Relaxed structures from a DFT study of a vacancy of Al in Al2O3 (R-3c)

They can include metastable forms, forms that only their symmetry keeps from distorting, and reference structures, such as a clean host or a free molecule. Many lattices were held, and may come from another functional. Learned potentials proposed many of the starting structures, and made any amorphous part.

A supercell with the defect (75 Al and 114 O atoms, net moment 1 μB), relaxed in HSE06:
189
Lattice="4.7596 10.9917 -4.3321 7.1393 -9.6178 -4.3321 -11.8989 -1.374 -4.3321" pbc="T T T"
O -1.545 0.315 -11.896
Al 0.081 -0.005 -11.035
Al 2.403 1.386 -10.592
Al 0.036 -2.752 -10.546
Al -2.395 1.407 -10.547
O -3.097 -2.851 -9.788
O -0.741 -1.257 -9.788
O -3.3 -0.014 -9.789
O 6.213 -0.007 -9.757
O -3.111 -5.399 -9.739
O -0.923 -4.129 -9.721
O 1.666 -2.856 -9.737
O 4.037 -1.265 -9.744
O 1.471 0.004 -9.739
O -0.722 1.264 -9.722
O 4.038 1.264 -9.746
O -3.119 2.87 -9.736
O 1.654 2.858 -9.747
O -0.927 4.117 -9.75
O -3.108 5.384 -9.745
Al 7.231 -1.379 -8.986
Al -4.762 -5.516 -8.891
Al 0.003 -5.505 -8.897
Al -2.38 -1.374 -8.906
Al 2.398 -1.367 -8.891
Al -4.775 2.76 -8.891
Al 0.006 2.754 -8.897
Al 4.763 2.757 -8.909
Al -2.372 6.874 -8.906
Al -4.76 -8.263 -8.441
Al -2.367 -4.129 -8.404
Al 2.386 -4.124 -8.414
Al -4.772 -0.007 -8.404
Al 0 0.014 -8.404
Al 4.777 0.009 -8.44
Al -2.381 4.127 -8.414
Al 2.38 4.125 -8.427
Al -4.761 8.24 -8.432
O -3.82 -9.618 -7.577
O -6.398 -8.393 -7.574
O -1.647 -8.356 -7.582
O -4.036 -6.769 -7.583
O 0.725 -6.753 -7.587
O -6.217 -5.508 -7.58
O -1.457 -5.502 -7.577
O 3.302 -5.492 -7.58
O -4.029 -4.235 -7.594
O 0.732 -4.232 -7.583
O 5.489 -4.228 -7.579
O -6.41 -2.64 -7.583
O -1.648 -2.631 -7.596
O 3.12 -2.631 -7.58
O 7.868 -2.636 -7.575
O -3.834 -1.379 -7.597
O 0.923 -1.373 -7.594
O 5.709 -1.344 -7.574
O -6.415 -0.11 -7.577
O -1.656 -0.112 -7.596
O 3.12 -0.111 -7.583
O 7.639 -0.122 -7.565
O -4.032 1.485 -7.594
O 0.733 1.488 -7.577
O 5.479 1.5 -7.576
O -1.461 2.749 -7.583
O 8.062 2.748 -7.575
O -6.223 2.757 -7.583
O 3.3 2.751 -7.582
O -4.041 4.016 -7.58
O 0.726 4.004 -7.587
O 5.491 4.015 -7.578
O -6.45 5.615 -7.575
O -1.655 5.605 -7.581
O 3.113 5.597 -7.588
O 0.913 6.834 -7.628
O -3.842 6.867 -7.579
O -6.41 8.131 -7.575
O -1.65 8.124 -7.585
O -4.027 9.725 -7.578
Al -7.146 -6.862 -6.727
Al -2.382 -6.872 -6.738
Al 2.377 -6.873 -6.746
Al -4.761 -2.751 -6.732
Al 4.757 -2.758 -6.727
Al 9.475 -2.817 -6.703
Al 0.004 -2.748 -6.732
Al -7.14 1.376 -6.738
Al -2.382 1.376 -6.732
Al 2.382 1.373 -6.738
Al 7.102 1.447 -6.704
Al -4.749 5.497 -6.726
Al 0.004 5.494 -6.746
Al 4.76 5.506 -6.746
Al -2.37 9.612 -6.746
Al 2.377 -9.618 -6.282
Al -4.757 -5.499 -6.251
Al 0.001 -5.496 -6.253
Al 4.756 -5.502 -6.257
Al -7.139 -1.375 -6.254
Al -2.38 -1.374 -6.252
Al 2.381 -1.371 -6.251
Al -9.52 2.721 -6.26
Al -4.763 2.746 -6.25
Al -0.001 2.748 -6.254
Al 4.737 2.762 -6.259
Al -2.373 6.869 -6.257
Al 2.381 6.867 -6.283
Al 7.137 6.876 -6.257
Al 7.119 -1.403 -6.215
O 3.973 -9.669 -5.503
O 1.626 8.273 -5.506
O 1.64 -8.121 -5.424
O 6.408 -8.126 -5.425
O -0.922 -6.871 -5.417
O 3.831 -6.865 -5.416
O -3.104 -5.612 -5.426
O 1.651 -5.604 -5.416
O 6.406 -5.612 -5.412
O -5.49 -4.014 -5.427
O -0.727 -4.01 -5.426
O 4.031 -4.011 -5.413
O -8.058 -2.75 -5.416
O -3.304 -2.751 -5.435
O 6.214 -2.763 -5.404
O 1.462 -2.749 -5.427
O -10.232 -1.482 -5.424
O -5.488 -1.488 -5.426
O -0.725 -1.486 -5.435
O 4.038 -1.488 -5.418
O -7.868 0.112 -5.417
O -3.11 0.114 -5.435
O 1.652 0.117 -5.426
O 6.406 0.116 -5.39
O -10.443 1.366 -5.413
O -5.687 1.372 -5.426
O -0.923 1.374 -5.426
O 3.837 1.377 -5.415
O -7.871 2.633 -5.415
O -3.11 2.639 -5.427
O 1.652 2.636 -5.417
O 6.399 2.645 -5.407
O -5.489 4.24 -5.418
O -0.732 4.231 -5.416
O 4.025 4.238 -5.413
O -3.301 5.495 -5.413
O 1.454 5.48 -5.424
O 6.216 5.502 -5.412
O -0.73 6.75 -5.416
O 4.038 6.757 -5.424
O 6.418 8.358 -5.416
Al 4.71 -8.32 -4.652
Al 4.718 8.325 -4.653
Al -2.376 -4.111 -4.572
Al 2.373 -4.118 -4.574
Al -9.512 -0.008 -4.577
Al -4.752 -0.009 -4.572
Al -0.01 -0.003 -4.572
Al 4.751 0.002 -4.565
Al -2.38 4.114 -4.574
Al 2.37 4.12 -4.577
Al 2.384 -6.87 -4.1
Al 4.756 -2.752 -4.082
Al -4.74 -2.74 -4.08
Al -0.016 -2.736 -4.08
Al -7.136 1.371 -4.095
Al -2.382 1.353 -4.081
Al 2.377 1.372 -4.095
Al -0.002 5.499 -4.101
Al 4.742 5.505 -4.108
O 0.929 -4.118 -3.253
O -1.653 -2.87 -3.264
O -4.038 -1.256 -3.264
O 0.764 -1.253 -3.296
O -6.228 0.001 -3.256
O -1.448 0.003 -3.264
O 3.309 0 -3.255
O -4.056 1.287 -3.294
O 0.736 1.271 -3.256
O -1.658 2.863 -3.254
O 3.114 -5.387 -3.247
O 3.113 -2.862 -3.249
O 3.107 2.855 -3.249
O 0.917 4.121 -3.246
O 3.101 5.369 -3.244
O 3.426 8.05 -3.231
Al 2.379 -1.37 -2.414
Al -0.009 2.742 -2.414
Al -2.379 -1.375 -2.208
Al 0.002 0.002 -1.951
O -0.838 -1.356 -1.174
